Relaxed structures from a DFT study of a free-standing 1.16 nm diameter [100] nanowire of RhAl (Pm-3m); 24 atoms per repeat

They can include metastable forms, forms that only their symmetry keeps from distorting, and reference structures, such as a clean host or a free molecule. Many lattices were held, and may come from another functional.

A wire (12 Al and 12 Rh atoms), relaxed in PBEsol:
24
Lattice="2.9774 0 0 0 22.9 0 0 -11.45 19.832" pbc="T F F"
Al 1.489 5.964 4.221
Rh 0 4.477 5.565
Rh 0 7.454 5.562
Al 1.489 2.925 6.866
Al 1.489 8.984 6.889
Al 1.489 5.971 6.973
Rh 0 1.63 8.423
Rh 0 4.505 8.446
Rh 0 10.222 8.384
Rh 0 7.428 8.452
Al 1.489 0.283 9.916
Al 1.489 3.032 9.916
Al 1.489 5.978 9.916
Al 1.489 8.984 9.916
Rh 0 1.63 11.409
Rh 0 4.505 11.386
Rh 0 7.428 11.38
Rh 0 10.222 11.448
Al 1.489 5.971 12.859
Al 1.489 8.984 12.943
Al 1.489 2.925 12.966
Rh 0 4.477 14.267
Rh 0 7.454 14.27
Al 1.489 5.964 15.611

A wire (12 Al and 12 Rh atoms), relaxed in r2SCAN:
24
Lattice="2.9774 0 0 0 22.9 0 0 -11.45 19.832" pbc="T F F"
Al 1.489 5.963 4.216
Rh 0 4.468 5.549
Rh 0 7.464 5.548
Al 1.489 2.934 6.87
Al 1.489 8.975 6.9
Al 1.489 5.971 6.959
Rh 0 1.616 8.415
Rh 0 4.502 8.444
Rh 0 10.238 8.373
Rh 0 7.43 8.451
Al 1.489 0.284 9.916
Al 1.489 3.023 9.916
Al 1.489 5.977 9.916
Al 1.489 8.994 9.916
Rh 0 1.616 11.417
Rh 0 4.502 11.388
Rh 0 7.43 11.381
Rh 0 10.238 11.459
Al 1.489 5.971 12.873
Al 1.489 8.975 12.932
Al 1.489 2.933 12.962
Rh 0 4.468 14.283
Rh 0 7.464 14.285
Al 1.489 5.963 15.616
